Relaxed structures: Fm-3m Cu(100) on Fm-3m Ni(100)

1 cell of Cu(100) on 1 of Ni(100), with [01-1] along [011]; the film is strained by −2.8% and −2.8% in the plane and +3.4% along its normal. The learned potential PET-MAD placed the film on the substrate, for up to three pairs of terminations. DFT then relaxed up to 6 Å on each side of the interface, with the rest of the substrate held and the rest of the film rigid, and the same atoms of each slab alone.

The interface (Cu7Ni7), relaxed in r2SCAN+rVV10:
14
Lattice="2.4529 0 0 0 2.4529 0 0 0 38.4" pbc="T T F"
Ni 0 0 7.669
Ni 1.226 1.226 9.403
Ni 0 0 11.138
Ni 1.226 1.226 12.872
Ni 2.453 2.452 14.608
Ni 1.226 1.224 16.339
Ni 2.452 2.449 18.047
Cu 1.225 1.222 19.84
Cu 2.451 2.447 21.665
Cu 1.222 1.22 23.492
Cu 2.449 2.446 25.318
Cu 1.223 1.22 27.137
Cu 2.449 2.444 28.97
Cu 1.223 1.218 30.756

The slab of Fm-3m Ni(100) alone (Ni7), relaxed in r2SCAN+rVV10:
7
Lattice="2.4529 0 0 0 2.4529 0 0 0 24" pbc="T T F"
Ni 0 0 6.796
Ni 1.226 1.226 8.531
Ni 0 0 10.265
Ni 1.226 1.226 12
Ni 0 0 13.733
Ni 1.226 1.226 15.485
Ni 0 0 17.155

The strained slab of Fm-3m Cu(100) alone (Cu7), relaxed in r2SCAN+rVV10:
7
Lattice="2.4529 0 0 0 2.4529 0 0 0 24" pbc="T T F"
Cu 1.22 1.22 6.561
Cu 2.442 2.448 8.348
Cu 1.222 1.223 10.181
Cu 2.45 2.45 12.001
Cu 1.224 1.224 13.82
Cu 2.45 2.449 15.653
Cu 1.224 1.222 17.439
